Relaxed structures from a DFT study of Cl on O's site next to Li on Ga's site in Ga2O3 (C2/m)

They can include metastable forms and reference structures, such as a clean host or a free molecule. Learned potentials proposed many of the starting structures, and made any amorphous part.

A periodic cell (ClGa67LiO101, charge -1), relaxed in DD-r2SCAN (26.5% exact exchange):
170
Lattice="-3.3153 -4.5262 -11.2031 -1.3831 -12.0698 5.6015 -10.7797 6.0349 -5.6015" pbc="T T T"
Ga -13.426 1.508 -15.163
O -12.957 -4.524 -13.399
O -12.992 -1.495 -13.405
O -12.986 1.502 -13.394
Ga -10.088 -3.027 -12.836
Ga -10.097 -0.009 -12.849
O -9.093 -4.533 -12.607
O -9.107 -1.513 -12.561
Ga -13.293 -3.01 -12.25
Ga -13.28 -6.033 -12.235
Ga -13.315 0 -12.237
O -11.436 -6.031 -11.583
O -5.297 -4.477 -11.575
O -11.45 -2.968 -11.59
O -11.429 0.007 -11.566
O -7.29 -6.034 -10.977
O -13.448 -7.548 -10.85
O -13.452 -4.515 -10.85
O -7.371 -3.009 -10.832
O -13.473 -1.487 -10.848
Ga -11.586 -10.56 -10.16
Ga -5.553 -6.034 -10.176
Ga -5.492 -3.012 -10.177
Ga -11.584 -1.514 -10.171
Ga -11.59 1.5 -10.174
Ga -11.582 -7.55 -10.144
Li -8.928 -6.038 -10.132
Ga -11.582 -4.52 -10.148
O -9.783 -7.602 -9.891
O -3.63 -6.03 -9.868
O -9.783 -4.473 -9.895
O -9.695 -1.52 -9.825
O -9.694 1.488 -9.84
Ga -8.739 -3.089 -9.557
Ga -8.706 -0.024 -9.559
Ga -8.743 -8.99 -9.549
O -11.934 -12.076 -9.007
O -12.002 -9.082 -9.001
O -5.779 -7.566 -9.016
O -12.008 -6.034 -9.005
O -5.781 -4.5 -9.019
O -12.005 -2.989 -9.005
O -5.828 -1.499 -9.013
O -11.939 0 -9.016
O -11.906 3.013 -9.03
Cl -8.032 -6.04 -8.044
O -8.246 -12.105 -7.787
O -8.266 -9.093 -7.767
O -8.264 -2.987 -7.776
O -8.236 0.02 -7.799
Ga -11.481 -9.068 -7.266
Ga -11.456 -6.037 -7.282
Ga -11.487 -3.007 -7.267
Ga -5.391 -1.5 -7.251
Ga -11.484 0.001 -7.255
Ga -11.471 3.009 -7.262
Ga -5.386 -13.583 -7.248
Ga -5.387 -10.569 -7.246
Ga -5.398 -7.553 -7.242
Ga -5.401 -4.512 -7.244
O -4.399 -12.075 -6.962
O -10.492 -10.572 -6.956
O -10.488 -7.557 -6.96
O -10.49 -4.515 -6.962
O -4.411 -3.007 -6.952
O -10.491 -1.504 -6.963
O -10.479 1.499 -6.984
O -10.483 4.518 -6.99
O -4.412 -9.059 -6.945
O -4.44 -6.031 -6.938
Ga -8.588 -1.47 -6.657
Ga -8.596 -13.612 -6.621
Ga -8.589 -10.612 -6.647
Ga -2.514 -3.018 -6.648
Ga -8.594 1.515 -6.631
Ga -8.635 -7.675 -6.525
Ga -8.636 -4.403 -6.533
O -6.709 -13.568 -5.958
O -12.802 -9.06 -5.969
O -12.783 -6.034 -5.973
O -6.721 -1.5 -5.96
O -6.72 1.512 -5.954
O -6.715 -10.569 -5.95
O -6.721 -7.577 -5.926
O -6.726 -4.496 -5.931
O -8.766 -6.039 -5.259
O -2.666 -1.503 -5.262
O -8.757 0.003 -5.25
O -8.754 -12.074 -5.24
O -8.764 -9.086 -5.197
O -2.687 -4.52 -5.24
O -8.769 -2.99 -5.208
O -8.769 3.012 -5.238
Ga -6.87 -12.071 -4.561
Ga -12.962 -7.546 -4.578
Ga -6.883 0.007 -4.559
Ga -6.892 3.016 -4.551
Ga -6.861 -9.063 -4.536
Ga -6.883 -6.031 -4.547
Ga -6.872 -3.005 -4.539
O -11.062 -7.557 -4.254
O -11.06 -4.53 -4.252
O -4.989 0.006 -4.259
O -11.066 1.493 -4.253
O -4.974 -15.067 -4.247
O -4.972 -12.06 -4.234
O -4.975 -9.048 -4.215
O -4.994 -6.028 -4.222
O -4.986 -3.011 -4.247
O -11.075 -1.506 -4.239
Ga -3.983 -13.57 -3.954
Ga -3.998 -1.5 -3.981
Ga -10.083 -0.002 -3.956
Ga -10.123 3.024 -3.965
Ga -3.98 -10.555 -3.945
Ga -10.111 -9.075 -3.923
Ga -3.995 -7.532 -3.937
Ga -10.093 -6.044 -3.949
Ga -4.005 -4.518 -3.938
Ga -10.109 -3.012 -3.928
O -7.213 -10.564 -3.4
O -7.232 -7.542 -3.4
O -7.234 -4.525 -3.4
O -7.236 -1.499 -3.416
O -7.229 1.508 -3.404
O -3.486 -1.508 -2.258
O -3.556 -13.577 -2.189
O -3.559 -10.55 -2.177
O -9.63 -9.052 -2.178
O -3.567 -7.526 -2.171
O -9.64 -6.049 -2.196
O -3.555 -4.517 -2.18
O -9.63 -3.02 -2.186
O -3.548 1.495 -2.185
Ga -6.769 -10.559 -1.635
Ga -6.781 -7.536 -1.635
Ga -6.777 -4.514 -1.627
Ga -6.786 -1.504 -1.648
O -5.784 -12.066 -1.36
O -5.794 -9.045 -1.355
O -5.797 -6.029 -1.353
O -11.854 -4.525 -1.383
O -5.783 -3.006 -1.405
Ga -3.883 -12.067 -1.042
Ga -3.898 -9.041 -1.028
Ga -9.982 -7.543 -1.023
Ga -3.906 -6.011 -1.014
Ga -9.971 -4.534 -1.036
Ga -3.875 -2.978 -1.034
Ga -3.87 -0.04 -1.036
O -2.02 -9.051 -0.357
O -2.023 -6.048 -0.356
O -8.131 -4.574 -0.377
O -1.988 -3.068 -0.37
O -8.108 -7.554 -0.349
O -4.058 -10.561 0.365
O -4.065 -7.55 0.371
O -10.158 -6.056 0.356
O -4.063 -4.537 0.376
Ga -2.181 -10.563 1.026
Ga -2.192 -7.543 1.042
Ga -2.19 -4.532 1.028
O -6.376 -9.054 1.368
O -6.381 -6.034 1.387
Ga -5.387 -10.559 1.659
Ga -5.399 -7.535 1.656
O -2.5 -12.071 2.173
O -2.512 -9.059 2.189
O -2.521 -6.044 2.197
Ga -2.064 -12.07 3.941

A periodic cell (ClGa67LiO101, charge +1, net moment 2 μB), relaxed in r2SCAN:
170
Lattice="-3.3555 -4.5596 -11.2827 -1.3864 -12.1589 5.6413 -10.8701 6.0794 -5.6413" pbc="T T T"
Ga -13.535 1.516 -15.266
O -13.063 -4.559 -13.481
O -13.079 -1.509 -13.492
O -13.069 1.52 -13.489
Ga -10.207 -3.028 -12.922
Ga -10.192 -0.005 -12.938
O -9.201 -1.525 -12.639
O -9.245 -4.568 -12.469
Ga -13.447 -6.075 -12.337
Ga -13.435 -3.023 -12.344
Ga -13.423 0.005 -12.327
O -5.334 -4.513 -11.661
O -11.564 -3.019 -11.65
O -11.57 -6.076 -11.64
O -11.528 0.001 -11.637
O -7.32 -6.083 -11.054
O -13.602 -7.591 -10.925
O -13.613 -4.558 -10.921
O -7.428 -3.041 -10.913
O -13.587 -1.511 -10.922
Ga -11.762 -7.612 -10.259
Li -8.924 -6.078 -10.26
Ga -11.77 -4.54 -10.26
Ga -11.681 -10.648 -10.233
Ga -5.574 -6.081 -10.237
Ga -5.532 -3.036 -10.248
Ga -11.691 -1.509 -10.237
Ga -11.694 1.518 -10.237
O -9.812 -7.678 -10.105
O -9.818 -4.48 -10.104
O -3.651 -6.078 -9.932
O -9.776 -1.521 -9.892
O -9.785 1.514 -9.904
Ga -8.739 -9.137 -9.616
Ga -8.744 -3.025 -9.613
Ga -8.789 0.001 -9.615
O -12.036 -12.162 -9.07
O -12.036 -9.118 -9.08
O -5.844 -7.623 -9.086
O -11.979 -6.077 -9.094
O -5.846 -4.537 -9.084
O -12.045 -3.037 -9.078
O -5.912 -1.522 -9.075
O -12.051 0.003 -9.073
O -12.023 3.042 -9.085
Cl -8.155 -6.079 -8.15
O -8.317 -12.192 -7.847
O -8.344 -9.145 -7.831
O -8.339 -3.019 -7.829
O -8.293 0.015 -7.847
Ga -5.456 -13.682 -7.307
Ga -5.462 -10.64 -7.306
Ga -11.576 -9.133 -7.306
Ga -5.444 -7.603 -7.302
Ga -11.553 -6.077 -7.311
Ga -5.435 -4.545 -7.301
Ga -11.582 -3.022 -7.304
Ga -5.444 -1.514 -7.306
Ga -11.571 0.005 -7.303
Ga -11.533 3.032 -7.317
O -10.557 -7.608 -7.07
O -10.559 -4.544 -7.07
O -4.469 -12.159 -7.02
O -10.581 -10.647 -7.009
O -4.465 -9.126 -7.001
O -4.469 -6.076 -6.994
O -4.448 -3.026 -6.993
O -10.577 -1.514 -7.01
O -10.55 1.508 -7.031
O -10.548 4.557 -7.045
Ga -8.674 -13.707 -6.679
Ga -8.673 -10.691 -6.69
Ga -2.534 -3.035 -6.7
Ga -8.668 -1.476 -6.69
Ga -8.656 1.529 -6.678
Ga -8.707 -7.718 -6.562
Ga -8.709 -4.443 -6.56
O -6.782 -13.677 -6.002
O -6.794 -10.639 -5.995
O -12.904 -9.118 -6.007
O -6.792 -7.614 -5.987
O -12.888 -6.077 -6.016
O -6.787 -4.539 -5.985
O -6.779 -1.523 -5.991
O -6.774 1.518 -5.986
O -8.841 -12.167 -5.28
O -8.844 -6.072 -5.308
O -2.708 -4.551 -5.28
O -2.692 -1.514 -5.305
O -8.822 -0.007 -5.274
O -8.825 3.034 -5.272
O -8.847 -9.148 -5.246
O -8.84 -3.008 -5.24
Ga -6.957 -12.162 -4.589
Ga -6.938 -9.129 -4.569
Ga -13.067 -7.601 -4.604
Ga -6.933 -6.077 -4.585
Ga -6.926 -3.028 -4.584
Ga -6.938 0.007 -4.599
Ga -6.943 3.036 -4.58
O -5.019 -15.19 -4.273
O -5.052 -12.153 -4.263
O -5.042 -9.106 -4.253
O -11.147 -7.604 -4.304
O -5.037 -6.074 -4.257
O -11.149 -4.561 -4.301
O -11.172 -1.516 -4.26
O -5.044 0 -4.253
O -11.141 1.506 -4.273
O -5.04 -3.041 -4.243
Ga -4.06 -13.668 -3.973
Ga -4.072 -10.632 -3.968
Ga -4.039 -7.591 -3.971
Ga -10.175 -6.083 -3.972
Ga -4.036 -4.558 -3.974
Ga -4.037 -1.518 -4.025
Ga -10.163 -0.006 -3.974
Ga -10.183 3.044 -3.986
Ga -10.192 -9.131 -3.944
Ga -10.199 -3.032 -3.95
O -7.298 -10.642 -3.426
O -7.309 -7.59 -3.434
O -7.286 -4.546 -3.422
O -7.268 -1.514 -3.414
O -7.282 1.504 -3.413
O -3.585 -1.523 -2.267
O -3.558 -13.67 -2.214
O -3.567 -10.635 -2.207
O -9.683 -9.116 -2.192
O -3.575 -7.592 -2.199
O -9.693 -6.082 -2.212
O -3.615 -4.54 -2.192
O -9.698 -3.035 -2.196
O -3.617 1.488 -2.195
Ga -6.828 -10.641 -1.653
Ga -6.831 -7.602 -1.66
Ga -6.847 -4.578 -1.645
Ga -6.887 -1.52 -1.643
O -5.834 -12.158 -1.365
O -5.836 -9.12 -1.377
O -5.841 -6.081 -1.364
O -11.948 -4.548 -1.403
O -5.89 -3.034 -1.195
Ga -3.918 -12.155 -1.054
Ga -10.064 -4.57 -1.052
Ga -3.928 -9.114 -1.045
Ga -10.041 -7.597 -1.032
Ga -3.927 -6.072 -1.037
Ga -3.853 -3.008 -1.034
Ga -3.854 -0.042 -1.035
O -2.036 -9.122 -0.359
O -2.035 -6.088 -0.36
O -8.198 -4.577 -0.367
O -1.976 -3.092 -0.377
O -8.159 -7.6 -0.349
O -4.09 -10.646 0.357
O -4.095 -7.605 0.359
O -10.221 -6.084 0.36
O -4.07 -4.564 0.366
Ga -2.201 -10.64 1.038
Ga -2.173 -4.569 1.035
Ga -2.212 -7.598 1.051
O -6.422 -9.129 1.377
O -6.413 -6.083 1.386
Ga -5.425 -10.645 1.662
Ga -5.432 -7.61 1.662
O -2.532 -12.161 2.19
O -2.556 -9.128 2.2
O -2.565 -6.081 2.204
Ga -2.053 -12.159 3.962

A periodic cell (ClGa67LiO101, net moment 1 μB), relaxed in r2SCAN:
170
Lattice="-3.3555 -4.5596 -11.2827 -1.3864 -12.1589 5.6413 -10.8701 6.0794 -5.6413" pbc="T T T"
Ga -13.532 1.516 -15.266
O -13.071 -4.556 -13.487
O -13.09 -1.511 -13.493
O -13.084 1.513 -13.485
Ga -10.206 -3.028 -12.927
Ga -10.192 -0.003 -12.942
O -9.199 -1.523 -12.642
O -9.235 -4.559 -12.489
Ga -13.42 -6.082 -12.331
Ga -13.436 -3.027 -12.342
Ga -13.43 0.002 -12.324
O -11.552 -6.055 -11.653
O -5.331 -4.507 -11.659
O -11.561 -3.014 -11.654
O -11.529 -0.002 -11.641
O -7.34 -6.076 -11.054
O -13.559 -7.592 -10.925
O -13.611 -4.547 -10.928
O -7.422 -3.035 -10.913
O -13.589 -1.511 -10.92
Ga -11.763 -4.554 -10.262
Ga -11.686 -10.643 -10.231
Ga -11.681 -7.623 -10.216
Li -8.963 -6.158 -10.236
Ga -5.588 -6.082 -10.245
Ga -5.518 -3.033 -10.249
Ga -11.687 -1.514 -10.242
Ga -11.695 1.517 -10.24
O -9.809 -4.498 -10.099
O -9.87 -7.668 -9.96
O -3.659 -6.075 -9.931
O -9.771 -1.528 -9.898
O -9.785 1.51 -9.906
Ga -8.824 -9.069 -9.618
Ga -8.742 -3.039 -9.618
Ga -8.786 -0.004 -9.621
O -12.048 -12.169 -9.07
O -12.118 -9.151 -9.065
O -5.849 -7.618 -9.083
O -12.051 -6.054 -9.082
O -5.839 -4.531 -9.087
O -12.04 -3.038 -9.083
O -5.904 -1.517 -9.077
O -12.044 -0.003 -9.078
O -12.025 3.04 -9.089
Cl -8.13 -6.064 -8.128
O -8.301 0.017 -7.851
O -8.312 -12.195 -7.846
O -8.332 -9.157 -7.826
O -8.34 -3.017 -7.833
Ga -5.452 -10.645 -7.302
Ga -11.581 -9.135 -7.319
Ga -5.455 -7.604 -7.299
Ga -11.553 -6.081 -7.324
Ga -5.439 -4.543 -7.301
Ga -11.581 -3.026 -7.309
Ga -5.44 -1.511 -7.306
Ga -11.581 0.004 -7.303
Ga -11.56 3.032 -7.314
O -10.556 -4.546 -7.072
O -4.453 -12.162 -7.016
O -10.582 -10.648 -7.006
O -4.469 -9.124 -6.998
O -10.58 -7.612 -7.014
O -4.477 -6.077 -6.99
O -4.446 -3.025 -7.007
O -10.58 -1.514 -7.014
O -10.565 1.51 -7.034
O -10.561 4.55 -7.041
Ga -8.67 -13.705 -6.678
Ga -8.666 -10.687 -6.7
Ga -2.534 -3.036 -6.7
Ga -8.669 -1.476 -6.693
Ga -8.669 1.529 -6.678
Ga -8.713 -7.729 -6.581
Ga -8.703 -4.445 -6.56
O -6.771 -13.676 -6.003
O -6.782 -10.647 -5.989
O -12.907 -9.124 -6.006
O -6.794 -7.618 -5.978
O -12.887 -6.071 -6.015
O -6.782 -4.528 -5.98
O -6.781 -1.515 -6
O -6.778 1.519 -5.988
O -8.834 -12.167 -5.281
O -8.845 -6.074 -5.306
O -2.711 -4.556 -5.279
O -2.691 -1.51 -5.304
O -8.832 0.001 -5.282
O -8.836 3.028 -5.272
O -8.844 -9.15 -5.239
O -8.84 -3.004 -5.248
Ga -6.942 -12.162 -4.592
Ga -6.937 -9.127 -4.568
Ga -13.067 -7.601 -4.606
Ga -6.941 -6.074 -4.58
Ga -6.922 -3.027 -4.57
Ga -6.942 0.008 -4.603
Ga -6.947 3.039 -4.583
O -5.002 -15.18 -4.275
O -5.032 -12.159 -4.26
O -11.154 -7.606 -4.283
O -5.04 -6.071 -4.254
O -11.144 -4.559 -4.304
O -5.026 -3.035 -4.279
O -11.169 -1.518 -4.265
O -11.159 1.507 -4.276
O -5.039 -9.106 -4.248
O -5.044 0.003 -4.249
Ga -4.016 -13.668 -3.979
Ga -4.061 -10.632 -3.968
Ga -4.041 -7.587 -3.965
Ga -10.174 -6.085 -3.975
Ga -4.039 -4.553 -3.967
Ga -10.192 -3.032 -3.952
Ga -4.032 -1.515 -4.015
Ga -10.172 -0.001 -3.977
Ga -10.198 3.043 -3.988
Ga -10.195 -9.134 -3.947
O -7.289 -10.644 -3.424
O -7.309 -7.592 -3.429
O -7.299 -4.552 -3.428
O -7.287 -1.499 -3.43
O -7.285 1.508 -3.418
O -3.54 -1.51 -2.271
O -3.562 -13.668 -2.206
O -3.578 -10.627 -2.201
O -9.69 -9.121 -2.192
O -3.575 -7.588 -2.194
O -9.703 -6.089 -2.213
O -3.577 -4.549 -2.197
O -9.689 -3.036 -2.202
O -3.61 1.493 -2.194
Ga -6.827 -10.636 -1.65
Ga -6.835 -7.591 -1.654
Ga -6.862 -1.528 -1.656
Ga -6.825 -4.549 -1.644
O -5.833 -12.153 -1.36
O -5.841 -9.112 -1.372
O -5.839 -6.075 -1.37
O -11.935 -4.55 -1.401
O -5.832 -3.021 -1.403
Ga -3.915 -12.152 -1.052
Ga -3.932 -9.107 -1.04
Ga -10.051 -7.599 -1.034
Ga -3.934 -6.059 -1.027
Ga -10.04 -4.567 -1.047
Ga -3.897 -3.007 -1.044
Ga -3.856 -0.044 -1.035
O -2.035 -9.122 -0.361
O -2.039 -6.092 -0.355
O -8.19 -4.6 -0.379
O -1.998 -3.087 -0.372
O -8.167 -7.61 -0.35
O -4.09 -10.641 0.362
O -4.095 -7.608 0.365
O -10.228 -6.098 0.353
O -4.094 -4.565 0.372
Ga -2.197 -10.641 1.035
Ga -2.206 -4.565 1.038
Ga -2.211 -7.598 1.051
O -6.423 -9.124 1.38
O -6.429 -6.085 1.396
Ga -5.427 -10.639 1.666
Ga -5.436 -7.595 1.664
O -2.525 -12.157 2.191
O -2.545 -9.129 2.202
O -2.554 -6.087 2.21
Ga -2.049 -12.157 3.963
Ga -2.084 -9.124 3.977

A periodic cell (ClGa67LiO101, charge -1), relaxed in r2SCAN:
170
Lattice="-3.3555 -4.5596 -11.2827 -1.3864 -12.1589 5.6413 -10.8701 6.0794 -5.6413" pbc="T T T"
Ga -13.549 1.519 -15.269
O -13.064 -4.558 -13.493
O -13.101 -1.506 -13.499
O -13.095 1.513 -13.488
Ga -10.183 -3.051 -12.93
Ga -10.192 -0.01 -12.942
O -9.179 -4.567 -12.697
O -9.194 -1.525 -12.653
Ga -13.396 -6.077 -12.322
Ga -13.411 -3.032 -12.338
Ga -13.434 0.001 -12.326
O -11.537 -6.075 -11.661
O -5.351 -4.512 -11.654
O -11.552 -2.991 -11.67
O -11.533 0.007 -11.646
O -7.364 -6.079 -11.054
O -13.564 -7.604 -10.929
O -13.569 -4.549 -10.929
O -7.444 -3.033 -10.91
O -13.592 -1.498 -10.927
Ga -5.607 -6.078 -10.252
Ga -11.689 -10.64 -10.23
Ga -11.681 -7.609 -10.214
Li -9.009 -6.082 -10.2
Ga -11.682 -4.551 -10.219
Ga -5.548 -3.033 -10.248
Ga -11.688 -1.522 -10.241
Ga -11.692 1.513 -10.245
O -9.869 -7.655 -9.956
O -9.869 -4.509 -9.96
O -3.67 -6.075 -9.936
O -9.784 -1.528 -9.893
O -9.781 1.501 -9.908
Ga -8.828 -9.058 -9.616
Ga -8.824 -3.109 -9.625
Ga -8.786 -0.022 -9.625
O -12.048 -12.167 -9.071
O -12.116 -9.151 -9.065
O -5.843 -7.621 -9.082
O -12.118 -6.079 -9.07
O -5.845 -4.534 -9.085
O -12.119 -3.009 -9.069
O -5.894 -1.509 -9.078
O -12.054 0.003 -9.08
O -12.019 3.036 -9.094
Cl -8.102 -6.085 -8.1
O -8.3 0.02 -7.855
O -8.31 -12.195 -7.842
O -8.333 -9.16 -7.823
O -8.33 -3.009 -7.833
Ga -5.436 -13.683 -7.301
Ga -5.437 -10.647 -7.299
Ga -11.579 -9.135 -7.321
Ga -5.449 -7.61 -7.297
Ga -11.555 -6.081 -7.337
Ga -5.451 -4.545 -7.299
Ga -11.585 -3.028 -7.321
Ga -5.442 -1.511 -7.305
Ga -11.582 0.001 -7.308
Ga -11.568 3.031 -7.316
O -4.44 -12.164 -7.013
O -10.582 -10.651 -7.007
O -4.455 -9.126 -6.997
O -10.579 -7.613 -7.011
O -4.484 -6.076 -6.989
O -10.581 -4.549 -7.014
O -4.455 -3.029 -7.004
O -10.582 -1.514 -7.014
O -10.569 1.511 -7.037
O -10.573 4.552 -7.042
Ga -8.672 -13.713 -6.669
Ga -8.664 -10.69 -6.696
Ga -2.542 -3.039 -6.697
Ga -8.664 -1.483 -6.707
Ga -8.669 1.526 -6.68
Ga -8.71 -7.73 -6.574
Ga -8.712 -4.438 -6.582
O -6.768 -13.669 -5.998
O -6.773 -10.647 -5.99
O -12.908 -9.126 -6.009
O -6.78 -7.633 -5.966
O -12.889 -6.078 -6.013
O -6.785 -4.53 -5.972
O -6.78 -1.511 -6.001
O -6.779 1.523 -5.995
O -8.829 -12.164 -5.28
O -8.842 -6.083 -5.298
O -2.715 -4.552 -5.28
O -2.694 -1.514 -5.303
O -8.832 0.003 -5.29
O -8.844 3.034 -5.278
O -8.839 -9.154 -5.237
O -8.843 -3.011 -5.248
Ga -6.929 -12.16 -4.592
Ga -6.919 -9.129 -4.568
Ga -13.068 -7.601 -4.61
Ga -6.942 -6.076 -4.579
Ga -6.931 -3.028 -4.571
Ga -6.941 0.006 -4.592
Ga -6.951 3.037 -4.582
O -5.017 -15.178 -4.275
O -5.015 -12.149 -4.263
O -11.153 -7.612 -4.282
O -11.151 -4.563 -4.279
O -5.03 -3.033 -4.276
O -11.166 -1.518 -4.267
O -5.033 0.006 -4.288
O -11.157 1.504 -4.281
O -5.018 -9.115 -4.243
O -5.038 -6.073 -4.25
Ga -4.018 -13.67 -3.98
Ga -4.015 -10.633 -3.971
Ga -4.031 -7.588 -3.962
Ga -10.175 -6.088 -3.974
Ga -4.041 -4.551 -3.963
Ga -10.191 -3.034 -3.953
Ga -4.034 -1.512 -4.007
Ga -10.165 -0.002 -3.981
Ga -10.205 3.046 -3.991
Ga -10.194 -9.141 -3.949
O -7.282 -10.642 -3.425
O -7.3 -7.597 -3.425
O -7.303 -4.558 -3.425
O -7.306 -1.511 -3.441
O -7.299 1.518 -3.429
O -3.507 -1.519 -2.274
O -3.577 -13.677 -2.204
O -3.58 -10.627 -2.192
O -9.697 -9.119 -2.193
O -3.589 -7.581 -2.185
O -9.707 -6.093 -2.21
O -3.577 -4.549 -2.194
O -9.696 -3.042 -2.201
O -3.57 1.506 -2.2
Ga -6.841 -1.515 -1.663
Ga -6.824 -10.636 -1.649
Ga -6.835 -7.591 -1.649
Ga -6.832 -4.546 -1.641
O -5.83 -12.154 -1.372
O -5.841 -9.111 -1.366
O -5.844 -6.073 -1.364
O -11.946 -4.558 -1.395
O -5.829 -3.027 -1.416
Ga -3.914 -12.156 -1.051
Ga -3.93 -9.107 -1.036
Ga -10.061 -7.599 -1.032
Ga -3.939 -6.055 -1.021
Ga -10.048 -4.567 -1.044
Ga -3.905 -3 -1.043
Ga -3.9 -0.04 -1.044
O -2.035 -9.118 -0.356
O -2.039 -6.092 -0.355
O -8.193 -4.606 -0.377
O -2.003 -3.089 -0.37
O -8.171 -7.61 -0.349
O -4.089 -10.639 0.365
O -4.096 -7.605 0.372
O -10.236 -6.1 0.356
O -4.096 -4.568 0.377
Ga -2.196 -10.641 1.034
Ga -2.205 -4.566 1.038
Ga -2.208 -7.599 1.051
O -6.423 -9.122 1.38
O -6.43 -6.081 1.399
Ga -5.426 -10.639 1.673
Ga -5.438 -7.593 1.671
O -2.526 -12.159 2.188
O -2.538 -9.126 2.205
O -2.546 -6.088 2.213
Ga -2.074 -12.158 3.966
